Relaxed point defects in HgCdTe2 (P-4m2)

Each is one defect in a periodic cell, named by the atoms that it adds and removes. Nearby atoms may have rearranged, and its site needn't be the most stable one. Unless it was free, the lattice is the bulk crystal's, which may come from another functional.

One Cd vacancy (Cd23Hg24Te48, charge -2), relaxed in r2SCAN+rVV10:
95
Lattice="9.2294 0 -13.0218 4.6147 13.8442 -6.5109 9.2294 4.6147 13.0218" pbc="T T T"
Cd 11.566 11.549 -16.258
Te 16.149 14.115 -14.89
Te 11.572 13.863 -14.652
Te 11.538 9.229 -14.644
Hg 14.033 13.832 -13.135
Hg 9.233 9.2 -12.978
Hg 13.848 9.199 -12.979
Hg 9.222 0.197 -12.886
Hg 9.219 4.424 -12.878
Te 9.251 6.889 -11.376
Te 13.827 6.885 -11.384
Te 9.217 11.547 -11.378
Te 13.842 11.567 -11.406
Te 18.461 16.159 -11.443
Te 9.52 2.309 -11.123
Cd 7.037 2.307 -9.848
Cd 6.941 6.915 -9.758
Cd 11.539 11.541 -9.766
Cd 16.138 11.53 -9.773
Cd 11.541 6.815 -9.667
Cd 6.913 11.578 -9.727
Te 11.537 4.333 -8.388
Te 11.531 9.213 -8.152
Te 16.154 13.85 -8.153
Te 6.956 4.6 -8.147
Te 6.918 9.231 -8.139
Te 16.15 9.219 -8.147
Te 6.925 13.854 -8.084
Te 11.518 13.851 -8.134
Hg 9.417 4.646 -6.637
Hg 13.639 4.654 -6.621
Hg 4.656 0.008 -6.526
Hg 4.661 4.618 -6.521
Hg 13.83 9.229 -6.505
Hg 4.613 9.275 -6.475
Hg 9.228 9.271 -6.477
Hg 13.838 13.849 -6.517
Hg 18.455 13.845 -6.5
Hg 9.261 14.036 -6.399
Te 4.615 2.314 -4.863
Te 9.243 2.316 -4.93
Te 4.605 6.928 -4.87
Te 9.232 6.905 -4.898
Te 13.843 6.902 -4.885
Te 13.852 11.539 -4.86
Te 18.472 11.536 -4.858
Te 4.638 11.578 -4.862
Te 9.211 11.58 -4.872
Te 13.82 16.151 -4.863
Te 18.463 16.157 -4.858
Cd 6.97 2.309 -3.279
Cd 11.545 2.306 -3.312
Cd 6.928 6.912 -3.257
Cd 11.529 6.922 -3.261
Cd 11.513 11.56 -3.254
Cd 2.319 2.305 -3.205
Cd 2.319 6.882 -3.203
Cd 16.147 6.908 -3.245
Cd 16.161 11.52 -3.225
Cd 6.926 11.636 -3.152
Cd 16.139 16.146 -3.247
Te 2.306 4.601 -1.572
Te 6.897 4.607 -1.619
Te 11.543 4.602 -1.641
Te 16.192 4.611 -1.604
Te 6.917 9.237 -1.64
Te 11.537 9.233 -1.634
Te 16.187 9.209 -1.603
Te 16.149 13.842 -1.613
Te 11.494 13.863 -1.631
Hg 9.031 13.816 -0.109
Hg 9.222 4.605 -0.012
Hg 13.857 4.619 -0.007
Hg 9.217 9.229 0.005
Hg 13.851 9.231 0.002
Hg 13.792 13.862 -0.014
Hg 4.638 4.42 0.118
Te 9.233 6.917 1.643
Te 13.875 6.923 1.647
Te 13.847 11.547 1.64
Te 9.22 11.559 1.621
Te 13.845 16.162 1.647
Te 4.341 2.307 1.872
Cd 6.808 2.306 3.171
Cd 11.496 16.171 3.235
Cd 6.898 6.89 3.257
Cd 11.551 6.919 3.258
Cd 11.526 11.55 3.252
Te 6.878 4.592 4.881
Te 11.537 4.614 4.889
Te 11.543 9.236 4.88
Te 11.537 13.858 4.88
Hg 9.181 4.618 6.486
Hg 9.227 9.223 6.519
Te 9.243 6.917 8.16

One Hg vacancy (Cd24Hg23Te48, charge -2), relaxed in r2SCAN+rVV10:
95
Lattice="9.2294 0 -13.0218 4.6147 13.8442 -6.5109 9.2294 4.6147 13.0218" pbc="T T T"
Cd 11.677 11.524 -16.372
Te 11.54 9.25 -14.683
Te 11.537 13.848 -14.708
Te 16.156 13.853 -14.709
Hg 13.843 13.859 -13.092
Hg 9.236 9.227 -13.014
Hg 13.83 9.227 -13.025
Hg 9.221 4.42 -12.838
Te 9.236 1.977 -11.574
Te 9.234 6.888 -11.404
Te 13.838 6.907 -11.403
Te 9.214 11.544 -11.369
Te 13.836 11.558 -11.399
Te 18.489 16.172 -11.354
Cd 7.068 2.324 -9.866
Cd 11.4 2.328 -9.867
Cd 11.528 6.922 -9.765
Cd 11.535 11.54 -9.764
Cd 16.139 11.547 -9.763
Cd 6.939 6.951 -9.747
Cd 6.946 11.671 -9.67
Te 6.935 4.596 -8.173
Te 11.528 4.596 -8.168
Te 11.519 9.226 -8.134
Te 16.153 9.229 -8.142
Te 6.873 9.264 -8.142
Te 11.495 13.846 -8.134
Te 16.164 13.861 -8.137
Te 6.595 13.848 -7.971
Hg 9.029 13.853 -6.688
Hg 4.658 0.011 -6.517
Hg 4.63 4.631 -6.508
Hg 9.225 4.634 -6.517
Hg 13.82 4.616 -6.508
Hg 13.833 9.215 -6.503
Hg 9.164 9.291 -6.513
Hg 13.828 13.851 -6.528
Hg 18.52 13.913 -6.504
Hg 4.615 9.439 -6.335
Te 4.616 11.875 -5.052
Te 4.599 2.317 -4.857
Te 9.233 2.308 -4.888
Te 9.229 6.943 -4.888
Te 13.866 6.912 -4.852
Te 4.618 6.969 -4.901
Te 13.843 11.54 -4.871
Te 9.196 11.592 -4.887
Te 18.466 11.565 -4.879
Te 13.846 16.163 -4.873
Te 18.5 16.217 -4.885
Cd 6.789 11.525 -3.351
Cd 6.927 2.301 -3.261
Cd 11.536 2.324 -3.262
Cd 6.913 6.918 -3.263
Cd 11.531 6.908 -3.262
Cd 11.501 11.527 -3.27
Cd 16.19 16.158 -3.272
Cd 2.326 2.179 -3.157
Cd 16.139 6.782 -3.154
Cd 2.324 6.897 -3.24
Cd 16.161 11.502 -3.234
Te 6.904 9.248 -1.664
Te 2.251 4.588 -1.627
Te 6.914 4.614 -1.63
Te 11.585 4.617 -1.622
Te 11.556 9.22 -1.633
Te 16.201 9.189 -1.628
Te 11.535 13.842 -1.631
Te 16.148 13.844 -1.635
Te 16.488 4.622 -1.443
Hg 14.046 4.626 -0.18
Hg 4.553 4.558 -0.012
Hg 9.245 4.624 -0.024
Hg 9.218 9.247 -0.023
Hg 13.901 9.185 0.006
Hg 9.19 13.884 -0.009
Hg 13.838 13.883 0.038
Te 4.583 2.265 1.625
Te 9.234 6.935 1.631
Te 13.889 6.877 1.625
Te 13.856 11.528 1.633
Te 9.23 11.555 1.637
Te 13.85 16.163 1.694
Cd 6.889 2.311 3.242
Cd 11.578 6.918 3.239
Cd 6.909 6.916 3.25
Cd 11.549 11.571 3.274
Cd 11.532 16.298 3.364
Te 6.924 4.614 4.888
Te 11.534 4.617 4.891
Te 11.534 9.232 4.875
Te 11.589 13.887 4.884
Hg 9.23 4.623 6.573
Hg 9.234 9.212 6.557
Te 9.229 6.928 8.203
